Relaxed structures: R-3m YOF(01-12) on Pnma Ca3SiO(110)

3 cells of YOF(01-12) on 1 of Ca3SiO(110), with [01-1-1] along [001]; the film is strained by +1.1% and +0.1% in the plane and −0.5% along its normal. The learned potential PET-MAD placed the film on the substrate, for up to three pairs of terminations. DFT then relaxed up to 6 Å on each side of the interface, with the rest of the substrate held and the rest of the film rigid, and the same atoms of each slab alone.

The interface (54 Ca, 36 F, 54 O, 18 Si and 36 Y atoms), relaxed in r2SCAN+rVV10:
198
Lattice="6.652 0 0 0 11.4833 0 0 0 57.6" pbc="T T F"
Ca 2.933 7.651 7.17
Ca 5.398 10.337 7.186
Si 6.509 7.644 7.263
Ca 5.399 5.028 7.372
O 3.45 5.813 8.427
O 6.632 11.402 8.556
Ca 1.701 1.021 9.322
Ca 1.383 6.289 9.582
Ca 0.448 9.506 9.679
Si 3.445 9.744 9.715
Ca 4.792 7.083 9.824
Ca 5.17 0.861 9.939
Si 6.556 3.702 9.858
Ca 3.509 3.983 9.875
O 3.299 1.93 10.996
O 0.043 7.637 11.112
Ca 1.576 2.887 12.273
Ca 3.07 11.461 12.342
Si 3.321 5.705 12.443
Ca 6.436 5.733 12.423
Ca 1.832 8.356 12.406
Ca 5.192 8.861 12.435
Si 0.027 0.028 12.524
Ca 4.945 2.76 12.535
O 0 3.819 13.763
O 3.326 9.56 13.763
Ca 1.707 4.877 14.991
Ca 0.218 1.904 15.114
Si 3.329 1.915 15.13
Si 0.003 7.638 15.103
Ca 3.544 7.649 15.119
Ca 4.945 10.67 15.063
Ca 5.033 4.675 15.242
Ca 1.619 10.366 15.17
O 3.326 5.734 16.47
O 0 11.476 16.47
Ca 1.619 6.793 17.698
Ca 5.033 1.102 17.77
Ca 3.108 3.819 17.821
Si 6.649 3.83 17.837
Si 3.323 9.553 17.81
Ca 6.434 9.564 17.826
Ca 1.707 0.798 17.877
Ca 4.945 6.591 17.949
O 3.326 1.907 19.177
O 0 7.649 19.177
Ca 1.707 8.708 20.405
Ca 4.945 3.017 20.477
Ca 0.218 5.734 20.528
Si 3.329 5.745 20.544
Si 0.003 11.468 20.517
Ca 3.544 11.479 20.533
Ca 1.619 2.713 20.584
Ca 5.033 8.506 20.656
O 0 3.823 21.884
O 3.326 9.564 21.884
Ca 1.619 10.623 23.112
Si 3.323 1.9 23.224
Ca 6.434 1.911 23.24
Ca 5.033 4.933 23.184
Ca 3.108 7.649 23.235
Ca 1.707 4.628 23.291
Si 6.649 7.66 23.251
Ca 4.945 10.421 23.363
O 3.326 5.738 24.591
O 0 11.479 24.591
Ca 1.742 1.019 25.813
Si 6.622 3.835 25.859
Ca 4.927 6.892 25.859
Ca 0.247 9.557 25.921
Si 3.348 9.57 25.945
Ca 3.562 3.823 25.984
Ca 1.58 6.508 26.009
Ca 5.046 0.898 26.077
O 6.635 7.651 27.294
O 3.338 1.896 27.381
Si 0.078 0.084 28.413
Ca 1.45 2.958 28.375
Ca 6.219 5.755 28.624
Ca 5.138 8.895 28.595
Si 3.189 5.619 28.688
Ca 3.127 11.34 28.671
Ca 1.774 8.38 28.758
Ca 4.934 2.816 28.942
O 6.644 3.909 29.761
O 3.411 9.447 29.807
Ca 1.294 4.931 31.117
Ca 0.068 10.945 31.209
Ca 3.584 8.027 31.455
Si 0.332 7.867 31.594
F 4.79 11.475 32.106
O 0.791 0.469 33.234
O 0.844 4.176 33.249
F 3.987 2.462 33.318
F 3.832 6.487 33.439
F 3.704 9.175 33.561
Y 5.332 0.529 34.104
Y 1.724 2.312 34.122
Y 5.367 4.205 34.095
Y 5.672 8.044 34.184
Y 1.685 10.057 34.238
Y 1.699 6.094 34.285
F 3.096 0.373 34.75
F 3.094 4.295 34.834
O 6.237 2.382 34.928
O 1.231 8.075 34.944
O 6.13 10.134 34.921
O 6.17 5.996 34.975
F 4.832 8.054 36.343
O 1.922 2.323 36.37
F 5.025 0.503 36.481
F 5.036 4.179 36.467
O 1.93 6.073 36.527
O 1.916 10.111 36.48
Y 6.415 2.344 37.184
Y 6.383 6.138 37.193
Y 2.632 8.092 37.202
Y 6.375 10.033 37.158
Y 2.792 0.451 37.289
Y 2.8 4.222 37.285
F 4.14 9.999 37.943
O 0.608 0.451 38.017
F 4.128 2.339 37.991
O 0.614 4.227 38.017
F 4.155 6.135 37.962
O 0.538 8.096 37.995
O 2.953 0.418 39.509
O 2.953 4.245 39.509
O 2.953 8.073 39.509
F 6.125 2.348 39.57
F 6.125 6.175 39.57
F 6.125 10.003 39.57
Y 0.815 0.433 40.257
Y 3.832 2.327 40.345
Y 0.815 4.261 40.257
Y 3.832 6.155 40.345
Y 0.815 8.088 40.257
Y 3.832 9.983 40.345
F 5.174 0.409 41.031
F 5.174 4.237 41.031
F 5.174 8.065 41.031
O 1.694 2.342 41.094
O 1.694 6.169 41.094
O 1.694 9.997 41.094
O 4.032 2.332 42.591
O 4.032 6.159 42.591
O 4.032 9.987 42.591
F 0.552 0.434 42.652
F 0.552 4.262 42.652
F 0.552 8.089 42.652
Y 1.894 2.347 43.339
Y 1.894 6.175 43.339
Y 1.894 10.002 43.339
Y 4.911 0.413 43.427
Y 4.911 4.241 43.427
Y 4.911 8.069 43.427
F 6.253 2.323 44.113
F 6.253 6.151 44.113
F 6.253 9.978 44.113
O 2.773 0.428 44.176
O 2.773 4.256 44.176
O 2.773 8.083 44.176
O 5.113 0.413 45.67
F 1.643 2.337 45.743
O 5.113 4.241 45.67
F 1.643 6.164 45.743
O 5.113 8.069 45.67
F 1.643 9.992 45.743
Y 2.986 0.419 46.441
Y 2.986 4.247 46.441
Y 2.986 8.075 46.441
Y 5.997 2.33 46.5
Y 5.997 6.158 46.5
Y 5.997 9.985 46.5
F 0.677 0.418 47.201
F 0.677 4.245 47.201
F 0.677 8.073 47.201
O 3.87 2.33 47.287
O 3.87 6.158 47.287
O 3.87 9.986 47.287
O 6.248 2.329 48.714
O 6.248 6.157 48.714
O 6.248 9.985 48.714
F 2.691 0.415 48.82
F 2.691 4.243 48.82
F 2.691 8.071 48.82
Y 0.418 0.417 49.54
Y 4.102 2.331 49.534
Y 0.418 4.245 49.54
Y 4.102 6.159 49.534
Y 0.418 8.073 49.54
Y 4.102 9.987 49.534
O 5.008 0.416 50.279
O 5.008 4.244 50.279
O 5.008 8.072 50.279
F 1.721 2.327 50.422
F 1.721 6.155 50.422
F 1.721 9.983 50.422

The strained slab of R-3m YOF(01-12) alone (36 F, 36 O and 36 Y atoms), relaxed in r2SCAN+rVV10:
108
Lattice="6.652 0 0 0 11.4833 0 0 0 30.24" pbc="T T F"
F 4.716 2.572 6.568
F 4.715 6.399 6.568
F 4.715 10.226 6.565
O 1.439 0.659 6.714
O 1.438 4.487 6.714
O 1.439 8.315 6.714
Y 6.026 0.659 7.441
Y 2.344 2.573 7.446
Y 6.025 4.487 7.441
Y 2.344 6.401 7.445
Y 6.025 8.315 7.441
Y 2.345 10.228 7.445
F 3.758 0.659 8.147
F 3.757 4.486 8.147
F 3.757 8.313 8.147
O 0.195 2.572 8.263
O 0.194 6.401 8.262
O 0.195 10.228 8.262
O 2.579 2.574 9.688
O 2.579 6.401 9.687
O 2.579 10.229 9.687
F 5.756 0.658 9.775
F 5.755 4.486 9.775
F 5.755 8.314 9.775
Y 3.462 0.658 10.529
Y 0.448 2.575 10.473
Y 3.462 4.486 10.529
Y 0.448 6.403 10.473
Y 3.462 8.314 10.529
Y 0.448 10.231 10.473
F 4.811 2.569 11.228
F 4.811 6.397 11.227
F 4.811 10.225 11.228
O 1.332 0.663 11.295
O 1.332 4.491 11.295
O 1.332 8.318 11.295
O 3.672 0.652 12.79
O 3.672 4.48 12.79
O 3.672 8.308 12.79
F 0.192 2.582 12.851
F 0.192 6.41 12.851
F 0.192 10.238 12.851
Y 1.534 0.667 13.538
Y 1.534 4.495 13.538
Y 1.534 8.323 13.538
Y 4.551 2.562 13.626
Y 4.551 6.389 13.626
Y 4.551 10.217 13.626
F 5.893 0.643 14.312
F 5.893 4.471 14.312
F 5.893 8.299 14.312
O 2.413 2.576 14.375
O 2.413 6.404 14.375
O 2.413 10.232 14.375
F 1.271 0.668 15.933
O 4.751 2.566 15.872
F 1.271 4.496 15.933
O 4.751 6.394 15.872
F 1.271 8.324 15.933
O 4.751 10.222 15.872
Y 2.613 2.581 16.62
Y 2.613 6.409 16.62
Y 2.613 10.237 16.62
Y 5.63 0.648 16.708
Y 5.63 4.476 16.708
Y 5.63 8.303 16.708
F 0.32 2.557 17.394
F 0.32 6.385 17.394
F 0.32 10.213 17.394
O 3.492 0.662 17.457
O 3.492 4.49 17.457
O 3.492 8.318 17.457
O 5.832 0.648 18.951
F 2.362 2.571 19.024
O 5.832 4.476 18.951
F 2.362 6.399 19.024
O 5.832 8.303 18.951
F 2.362 10.226 19.024
Y 3.705 0.654 19.721
Y 3.705 4.482 19.721
Y 3.705 8.309 19.721
Y 0.064 2.564 19.781
Y 0.064 6.392 19.781
Y 0.064 10.22 19.781
F 1.397 0.652 20.481
F 1.397 4.48 20.481
F 1.397 8.308 20.481
O 4.589 2.565 20.568
O 4.589 6.393 20.568
O 4.589 10.22 20.568
O 0.315 2.564 21.995
O 0.315 6.392 21.995
O 0.315 10.22 21.995
F 3.41 0.65 22.101
F 3.41 4.478 22.101
F 3.41 8.305 22.101
Y 1.137 0.652 22.821
Y 4.821 2.566 22.815
Y 1.137 4.479 22.821
Y 4.821 6.393 22.815
Y 1.137 8.307 22.821
Y 4.821 10.221 22.815
O 5.727 0.651 23.56
O 5.727 4.479 23.56
O 5.727 8.306 23.56
F 2.44 2.562 23.703
F 2.44 6.389 23.703
F 2.44 10.217 23.703

The interface (54 Ca, 36 F, 54 O, 18 Si and 36 Y atoms), relaxed in r2SCAN+rVV10:
198
Lattice="6.652 0 0 0 11.4833 0 0 0 57.6" pbc="T T F"
Ca 6.238 1.861 7.153
Ca 2.053 4.591 7.197
Si 3.186 1.901 7.276
Ca 2.104 10.756 7.4
O 0.124 0.063 8.437
O 3.289 5.671 8.561
Ca 4.994 6.782 9.364
Ca 4.731 0.597 9.667
Ca 3.77 3.776 9.678
Si 0.106 4.017 9.703
Ca 1.466 1.346 9.797
Ca 1.819 6.603 9.936
Si 3.232 9.46 9.893
Ca 0.169 9.737 9.89
O 6.62 7.683 11.017
O 3.323 1.916 11.129
Ca 4.926 8.675 12.318
Ca 3.094 0.001 12.436
Ca 1.708 3.085 12.358
Ca 6.383 5.743 12.361
Si 6.611 0.015 12.468
Ca 4.945 2.76 12.548
Si 3.347 5.743 12.518
Ca 1.626 8.478 12.54
O 0 3.819 13.776
O 3.326 9.56 13.776
Ca 1.707 4.877 15.003
Ca 0.218 1.904 15.127
Si 3.329 1.915 15.143
Si 0.003 7.638 15.116
Ca 3.544 7.649 15.132
Ca 4.945 10.67 15.076
Ca 1.619 10.366 15.182
Ca 5.033 4.675 15.255
O 3.326 5.734 16.483
O 0 11.476 16.483
Ca 1.619 6.793 17.71
Ca 5.033 1.102 17.783
Ca 3.108 3.819 17.834
Si 6.649 3.83 17.85
Si 3.323 9.553 17.823
Ca 6.434 9.564 17.839
Ca 1.707 0.798 17.89
Ca 4.945 6.591 17.962
O 3.326 1.907 19.19
O 0 7.649 19.19
Ca 1.707 8.708 20.418
Ca 4.945 3.017 20.49
Ca 0.218 5.734 20.541
Si 0.003 11.468 20.53
Ca 3.544 11.479 20.546
Ca 1.619 2.713 20.597
Si 3.329 5.745 20.557
Ca 5.033 8.506 20.669
O 0 3.823 21.897
O 3.326 9.564 21.897
Ca 1.619 10.623 23.125
Si 3.323 1.9 23.237
Ca 5.033 4.933 23.197
Ca 3.108 7.649 23.248
Ca 6.434 1.911 23.253
Ca 1.707 4.628 23.304
Si 6.649 7.66 23.264
Ca 4.945 10.421 23.376
O 3.326 5.738 24.604
O 0 11.479 24.604
Ca 1.666 1.113 25.814
Si 0.025 3.819 25.938
Ca 3.573 3.817 25.937
Ca 5.02 6.795 25.863
Si 3.288 9.588 25.893
Ca 0.24 9.56 25.988
Ca 4.969 0.796 26.083
Ca 1.672 6.603 26.057
O 3.31 1.91 27.305
O 0 7.64 27.396
Si 3.38 5.819 28.422
Ca 4.79 8.725 28.405
Ca 2.878 0.019 28.643
Ca 1.749 3.131 28.558
Ca 6.444 5.61 28.699
Si 6.508 11.379 28.721
Ca 5.046 2.667 28.812
Ca 1.628 8.549 28.922
O 0.065 3.711 29.822
O 3.314 9.657 29.777
Ca 4.599 10.683 31.144
Ca 3.345 5.198 31.222
Ca 0.252 2.284 31.466
Si 3.636 2.128 31.624
F 1.42 5.731 32.125
O 4.08 6.211 33.248
F 0.627 8.206 33.336
O 4.138 9.921 33.269
F 0.479 0.737 33.456
F 0.348 3.428 33.58
Y 1.972 6.273 34.121
Y 5.016 8.054 34.14
Y 2.008 9.95 34.114
Y 2.314 2.303 34.208
Y 4.995 0.355 34.306
Y 4.979 4.316 34.252
F 6.387 6.115 34.764
O 2.772 4.394 34.939
O 2.877 8.125 34.945
F 6.387 10.037 34.855
O 2.813 0.256 34.996
O 4.526 2.335 34.966
F 1.474 2.321 36.365
O 5.215 8.064 36.388
O 5.223 0.332 36.547
O 5.21 4.37 36.497
F 1.664 6.249 36.497
F 1.679 9.924 36.487
Y 3.026 0.391 37.214
Y 5.924 2.354 37.221
Y 3.016 4.288 37.176
Y 3.056 8.082 37.202
Y 6.084 6.194 37.308
Y 6.093 9.965 37.304
F 0.795 0.405 37.979
O 3.831 2.349 38.014
F 0.782 4.27 37.964
O 3.899 6.186 38.035
F 0.769 8.089 38.009
O 3.908 9.962 38.037
O 6.246 2.349 39.528
O 6.246 6.176 39.528
O 6.246 10.004 39.528
F 2.766 0.419 39.589
F 2.766 4.246 39.589
F 2.766 8.074 39.589
Y 4.108 2.333 40.276
Y 4.108 6.161 40.276
Y 4.108 9.989 40.276
Y 0.472 0.439 40.364
Y 0.472 4.267 40.364
Y 0.472 8.095 40.364
F 1.815 2.357 41.05
F 1.815 6.185 41.05
F 1.815 10.013 41.05
O 4.986 0.425 41.113
O 4.986 4.252 41.113
O 4.986 8.08 41.113
O 0.673 0.435 42.61
O 0.673 4.263 42.61
O 0.673 8.09 42.61
F 3.845 2.333 42.671
F 3.845 6.16 42.671
F 3.845 9.988 42.671
Y 5.187 0.42 43.358
Y 1.551 2.353 43.446
Y 5.187 4.247 43.358
Y 1.551 6.181 43.446
Y 5.187 8.075 43.358
Y 1.551 10.008 43.446
F 2.894 0.443 44.132
F 2.894 4.271 44.132
F 2.894 8.099 44.132
O 6.066 2.339 44.195
O 6.066 6.166 44.195
O 6.066 9.994 44.195
O 1.753 2.353 45.689
O 1.753 6.181 45.689
O 1.753 10.008 45.689
F 4.936 0.43 45.762
F 4.936 4.258 45.762
F 4.936 8.085 45.762
Y 2.637 0.436 46.519
Y 6.279 2.347 46.46
Y 2.637 4.264 46.519
Y 6.279 6.175 46.46
Y 2.637 8.092 46.519
Y 6.279 10.003 46.46
F 3.97 2.349 47.22
F 3.97 6.176 47.22
F 3.97 10.004 47.22
O 0.511 0.436 47.306
O 0.511 4.264 47.306
O 0.511 8.091 47.306
O 2.888 0.437 48.733
O 2.888 4.265 48.733
O 2.888 8.092 48.733
F 5.983 2.351 48.839
F 5.983 6.179 48.839
F 5.983 10.007 48.839
Y 0.743 0.435 49.553
Y 3.711 2.349 49.559
Y 0.743 4.263 49.553
Y 3.711 6.177 49.559
Y 0.743 8.091 49.553
Y 3.711 10.005 49.559
O 1.649 2.35 50.298
O 1.649 6.178 50.298
O 1.649 10.005 50.298
F 5.014 0.439 50.441
F 5.014 4.267 50.441
F 5.014 8.095 50.441

The interface (54 Ca, 36 F, 54 O, 18 Si and 36 Y atoms), relaxed in r2SCAN+rVV10:
198
Lattice="6.652 0 0 0 11.4833 0 0 0 57.6" pbc="T T F"
Ca 2.184 4.585 7.025
Si 3.314 1.906 7.098
Ca 6.296 1.978 7.175
Ca 4.345 10.701 7.332
O 6.353 0.02 8.349
O 3.296 5.637 8.493
Ca 4.987 6.734 9.349
Ca 1.757 0.983 9.411
Ca 3.722 3.723 9.596
Ca 0.248 9.638 9.607
Si 0.124 3.856 9.68
Si 3.33 9.512 9.845
Ca 1.812 6.502 9.883
Ca 5.059 0.787 10.02
O 0.019 7.655 10.932
O 3.331 1.882 11.073
Ca 1.633 2.977 12.204
Ca 6.41 5.728 12.323
Ca 5.002 8.704 12.26
Si 3.358 5.72 12.445
Ca 1.677 8.475 12.439
Si 0.006 11.464 12.445
Ca 3.059 11.475 12.408
Ca 4.945 2.76 12.5
O 0 3.819 13.727
O 3.326 9.56 13.727
Ca 1.707 4.877 14.955
Ca 4.945 10.67 15.028
Ca 0.218 1.904 15.079
Si 3.329 1.915 15.094
Si 0.003 7.638 15.067
Ca 3.544 7.649 15.083
Ca 1.619 10.366 15.134
Ca 5.033 4.675 15.207
O 3.326 5.734 16.434
O 0 11.476 16.434
Ca 5.033 1.102 17.735
Ca 1.619 6.793 17.662
Ca 1.707 0.798 17.841
Ca 3.108 3.819 17.786
Si 6.649 3.83 17.801
Si 3.323 9.553 17.775
Ca 6.434 9.564 17.79
Ca 4.945 6.591 17.914
O 3.326 1.907 19.142
O 0 7.649 19.142
Ca 4.945 3.017 20.442
Ca 1.707 8.708 20.369
Ca 1.619 2.713 20.548
Ca 0.218 5.734 20.493
Si 3.329 5.745 20.508
Si 0.003 11.468 20.482
Ca 3.544 11.479 20.497
Ca 5.033 8.506 20.621
O 0 3.823 21.849
O 3.326 9.564 21.849
Ca 5.033 4.933 23.149
Ca 1.619 10.623 23.076
Si 3.323 1.9 23.189
Ca 6.434 1.911 23.204
Ca 3.108 7.649 23.2
Si 6.649 7.66 23.215
Ca 1.707 4.628 23.255
Ca 4.945 10.421 23.328
O 3.326 5.738 24.556
O 0 11.479 24.556
Ca 1.749 0.981 25.758
Ca 5.004 6.81 25.813
Si 3.305 9.568 25.848
Ca 3.483 3.823 25.895
Si 6.615 3.844 25.88
Ca 0.237 9.577 25.944
Ca 1.676 6.644 26.002
Ca 5.021 0.86 26.076
O 3.296 1.93 27.26
O 0.023 7.66 27.335
Ca 1.444 2.817 28.365
Ca 4.893 8.799 28.355
Si 3.309 5.792 28.461
Si 6.573 11.479 28.529
Ca 6.456 5.683 28.586
Ca 3.011 0.067 28.796
Ca 4.799 2.935 28.8
Ca 1.793 8.584 28.9
O 3.522 9.657 29.829
O 0.199 3.894 29.92
Ca 2.189 4.619 30.908
Ca 5.053 10.653 31.142
Si 3.231 1.891 31.249
Ca 6.531 2.2 31.361
F 0.198 0.233 32.275
F 1.776 4.925 33.156
O 5.199 10.051 33.423
F 1.917 8.298 33.466
O 5.659 2.619 33.605
O 5.326 6.454 33.561
Y 3.427 2.553 34.008
Y 6.168 0.592 34.308
Y 6.258 4.598 34.293
Y 3.26 6.434 34.288
Y 6.235 8.292 34.283
Y 3.221 10.123 34.269
F 1.277 2.33 34.901
F 0.972 10.339 34.867
O 4.029 0.619 35.012
O 4.06 4.491 35.007
F 0.987 6.427 35.047
O 4.076 8.307 35.145
O 6.43 0.643 36.546
O 6.485 4.45 36.486
O 6.48 8.342 36.522
F 2.999 6.377 36.612
F 2.94 10.222 36.589
F 3.03 2.576 36.718
Y 4.306 0.68 37.291
Y 0.733 2.546 37.332
Y 4.328 4.441 37.268
Y 4.337 8.304 37.331
Y 0.703 6.394 37.377
Y 0.682 10.237 37.381
F 2.032 0.636 38.061
O 5.246 2.565 38.123
F 2.034 4.505 38.06
O 5.228 6.377 38.109
F 2.05 8.304 38.063
O 5.192 10.224 38.128
O 0.906 2.572 39.614
O 0.906 6.4 39.614
O 0.906 10.227 39.614
F 4.077 0.642 39.675
F 4.077 4.47 39.675
F 4.077 8.297 39.675
Y 1.784 0.663 40.45
Y 5.42 2.557 40.362
Y 1.784 4.49 40.45
Y 5.42 6.385 40.362
Y 1.784 8.318 40.45
Y 5.42 10.212 40.362
F 3.127 2.581 41.136
F 3.127 6.408 41.136
F 3.127 10.236 41.136
O 6.298 0.648 41.199
O 6.298 4.476 41.199
O 6.298 8.303 41.199
O 1.985 0.658 42.696
O 1.985 4.486 42.696
O 1.985 8.314 42.696
F 5.156 2.556 42.757
F 5.156 6.384 42.757
F 5.156 10.211 42.757
Y 6.499 0.643 43.444
Y 6.499 4.471 43.444
Y 6.499 8.298 43.444
Y 2.863 2.576 43.532
Y 2.863 6.404 43.532
Y 2.863 10.232 43.532
F 4.206 0.667 44.218
F 4.206 4.495 44.218
F 4.206 8.322 44.218
O 0.725 2.562 44.281
O 0.725 6.39 44.281
O 0.725 10.217 44.281
F 6.248 0.653 45.848
O 3.065 2.576 45.775
F 6.248 4.481 45.848
O 3.065 6.404 45.775
F 6.248 8.309 45.848
O 3.065 10.232 45.775
Y 0.938 2.57 46.545
Y 0.938 6.398 46.545
Y 0.938 10.226 46.545
Y 3.949 0.66 46.605
Y 3.949 4.488 46.605
Y 3.949 8.315 46.605
F 5.282 2.572 47.305
F 5.282 6.4 47.305
F 5.282 10.227 47.305
O 1.822 0.659 47.392
O 1.822 4.487 47.392
O 1.822 8.315 47.392
O 4.2 0.66 48.819
O 4.2 4.488 48.819
O 4.2 8.316 48.819
F 0.643 2.574 48.925
F 0.643 6.402 48.925
F 0.643 10.23 48.925
Y 2.054 0.658 49.639
Y 5.022 2.572 49.645
Y 2.054 4.486 49.639
Y 5.022 6.4 49.645
Y 2.054 8.314 49.639
Y 5.022 10.228 49.645
O 2.961 2.573 50.384
O 2.961 6.401 50.384
O 2.961 10.229 50.384
F 6.326 0.663 50.527
F 6.326 4.49 50.527
F 6.326 8.318 50.527
